Relaxed surfaces of MnPt6Cu (Fm-3m)

Miller indices refer to the conventional cell with roughly a = 7.8 Å. A slab's termination, or an adsorbate's site, needn't be the most stable one. Unless it was free, the lattice is the bulk crystal's, which may come from another functional.

A (111) slab (6 Cu, 6 Mn and 36 Pt atoms), relaxed in r2SCAN with the first 16 atoms held:
48
Lattice="5.5 0 0 0 9.5263 0 0 0 25.5069" pbc="T T F"
Pt 0 1.588 11.631
Cu 2.75 1.588 11.631
Pt 1.375 3.969 11.631
Pt 4.125 3.969 11.631
Cu 0 6.351 11.631
Pt 2.75 6.351 11.631
Pt 1.375 8.732 11.631
Pt 4.125 8.732 11.631
Mn 0 0 13.876
Pt 2.75 0 13.876
Pt 1.375 2.382 13.876
Pt 4.125 2.382 13.876
Pt 0 4.763 13.876
Mn 2.75 4.763 13.876
Pt 1.375 7.145 13.876
Pt 4.125 7.145 13.876
Cu 0 -0.001 7.197
Pt 1.365 2.388 7.151
Pt 4.135 2.388 7.151
Pt 0 4.747 7.154
Cu 2.75 4.763 7.197
Pt 1.385 7.151 7.151
Pt 4.115 7.151 7.151
Pt 2.75 9.51 7.154
Mn 0 3.176 9.342
Mn 2.75 7.939 9.342
Pt 1.375 0.794 9.412
Pt 4.125 0.794 9.412
Pt 2.75 3.174 9.411
Pt 1.375 5.557 9.412
Pt 4.125 5.557 9.412
Pt 0 7.938 9.411
Pt 1.379 0.798 16.103
Pt 4.121 0.798 16.103
Cu 0 3.175 16.132
Pt 2.75 3.171 16.103
Pt 1.371 5.561 16.103
Pt 4.129 5.561 16.103
Pt 0 7.934 16.103
Cu 2.75 7.939 16.132
Pt 0 1.608 18.344
Pt 1.358 3.957 18.339
Pt 4.143 3.957 18.339
Pt 2.75 6.371 18.344
Pt 1.393 8.721 18.339
Pt 4.108 8.721 18.339
Mn 2.75 1.58 18.443
Mn 0 6.343 18.443

A (331) slab (12 Cu, 12 Mn and 72 Pt atoms, net moment 0.1 μB), relaxed in r2SCAN with the first 48 atoms held:
96
Lattice="5.5 0 0 0 23.9741 0 0 0 27.6634" pbc="T T F"
Pt 1.375 0.946 11.601
Pt 4.125 0.946 11.601
Pt 0 6.94 11.601
Cu 2.75 6.94 11.601
Pt 1.375 12.933 11.601
Pt 4.125 12.933 11.601
Cu 0 18.927 11.601
Pt 2.75 18.927 11.601
Pt 1.375 4.732 12.493
Pt 4.125 4.732 12.493
Pt 0 10.725 12.493
Mn 2.75 10.725 12.493
Pt 1.375 16.719 12.493
Pt 4.125 16.719 12.493
Mn 0 22.712 12.493
Pt 2.75 22.712 12.493
Cu 0 2.524 13.386
Pt 2.75 2.524 13.386
Pt 1.375 8.517 13.386
Pt 4.125 8.517 13.386
Pt 0 14.511 13.386
Cu 2.75 14.511 13.386
Pt 1.375 20.504 13.386
Pt 4.125 20.504 13.386
Pt 1.375 0.315 14.278
Pt 4.125 0.315 14.278
Mn 0 6.309 14.278
Pt 2.75 6.309 14.278
Pt 1.375 12.302 14.278
Pt 4.125 12.302 14.278
Pt 0 18.296 14.278
Mn 2.75 18.296 14.278
Pt 1.375 4.101 15.17
Pt 4.125 4.101 15.17
Cu 0 10.094 15.17
Pt 2.75 10.094 15.17
Pt 1.375 16.088 15.17
Pt 4.125 16.088 15.17
Pt 0 22.081 15.17
Cu 2.75 22.081 15.17
Pt 0 1.893 16.062
Mn 2.75 1.893 16.062
Pt 1.375 7.886 16.062
Pt 4.125 7.886 16.062
Mn 0 13.88 16.062
Pt 2.75 13.88 16.062
Pt 1.375 19.873 16.062
Pt 4.125 19.873 16.062
Mn 0 23.848 7.242
Pt 2.75 23.808 7.369
Pt 1.385 21.644 8.111
Pt 4.115 21.644 8.111
Pt 1.387 1.503 8.927
Pt 4.113 1.503 8.927
Mn 2.75 19.438 8.854
Mn 0 7.584 8.987
Pt 0 19.454 8.953
Pt 2.75 7.558 9.104
Pt 1.389 5.381 9.818
Pt 4.111 5.381 9.818
Pt 1.356 17.312 9.848
Pt 4.144 17.312 9.848
Pt 0 23.289 9.882
Cu 2.75 23.283 9.891
Pt 0 3.172 10.583
Mn 2.75 3.173 10.589
Mn 0 15.082 10.627
Pt 1.387 9.167 10.73
Pt 4.113 9.167 10.73
Pt 2.75 15.098 10.76
Pt 1.373 21.093 10.756
Pt 4.127 21.093 10.756
Pt 1.375 11.701 16.903
Pt 4.125 11.701 16.903
Cu 0 17.685 16.925
Pt 2.75 17.704 16.914
Pt 1.394 23.613 16.925
Pt 4.106 23.613 16.925
Pt 0 5.665 17.074
Cu 2.75 5.668 17.059
Pt 0 9.519 17.744
Pt 1.395 3.488 17.849
Pt 4.105 3.488 17.849
Mn 2.75 9.507 17.821
Pt 1.36 15.501 17.824
Pt 4.14 15.501 17.824
Cu 0 1.291 18.514
Pt 2.75 1.284 18.55
Pt 1.394 7.302 18.73
Pt 4.107 7.302 18.73
Cu 2.75 13.35 18.689
Pt 0 13.352 18.709
Pt 1.391 11.192 19.551
Pt 4.109 11.192 19.551
Cu 0 9.011 20.236
Pt 2.75 8.995 20.309

A (211) slab (8 Cu, 8 Mn and 48 Pt atoms, net moment 0.2 μB), relaxed in r2SCAN with the first 24 atoms held:
64
Lattice="5.5 0 0 0 13.4723 0 0 0 27.7756" pbc="T T F"
Pt 0 0 11.903
Mn 2.75 0 11.903
Pt 0 6.736 11.903
Cu 2.75 6.736 11.903
Pt 1.375 2.245 12.697
Pt 4.125 2.245 12.697
Pt 1.375 8.982 12.697
Pt 4.125 8.982 12.697
Mn 0 4.491 13.491
Pt 2.75 4.491 13.491
Cu 0 11.227 13.491
Pt 2.75 11.227 13.491
Pt 1.375 0 14.285
Pt 4.125 0 14.285
Pt 1.375 6.736 14.285
Pt 4.125 6.736 14.285
Pt 0 2.245 15.079
Cu 2.75 2.245 15.079
Pt 0 8.982 15.079
Mn 2.75 8.982 15.079
Pt 1.375 4.491 15.872
Pt 4.125 4.491 15.872
Pt 1.375 11.227 15.872
Pt 4.125 11.227 15.872
Mn 0 0.091 7.245
Pt 2.75 0.089 7.309
Pt 1.355 2.33 7.982
Pt 4.146 2.33 7.982
Pt 0 4.509 8.726
Mn 2.75 4.548 8.65
Pt 0 11.297 8.74
Cu 2.75 11.29 8.812
Pt 1.371 0.012 9.593
Pt 4.129 0.012 9.593
Pt 1.399 6.726 9.55
Pt 4.101 6.726 9.55
Mn 0 8.979 10.134
Pt 2.75 8.956 10.222
Cu 0 2.27 10.318
Pt 2.75 2.26 10.35
Pt 1.376 4.48 11.122
Pt 4.124 4.48 11.122
Pt 1.375 11.18 11.114
Pt 4.125 11.18 11.114
Pt 2.75 0.002 16.64
Pt 2.75 6.78 16.641
Cu 0 6.799 16.653
Mn 0 13.45 16.701
Pt 1.379 2.238 17.414
Pt 4.121 2.238 17.414
Pt 1.383 8.997 17.55
Pt 4.117 8.997 17.55
Pt 0 4.481 18.173
Mn 2.75 4.495 18.237
Cu 2.75 11.242 18.225
Pt 0 11.239 18.258
Pt 1.374 6.7 18.962
Pt 4.126 6.7 18.962
Pt 1.362 13.429 19.034
Pt 4.138 13.429 19.034
Cu 0 2.168 19.749
Pt 2.75 2.162 19.789
Pt 1.374 4.368 20.457
Pt 4.126 4.368 20.457
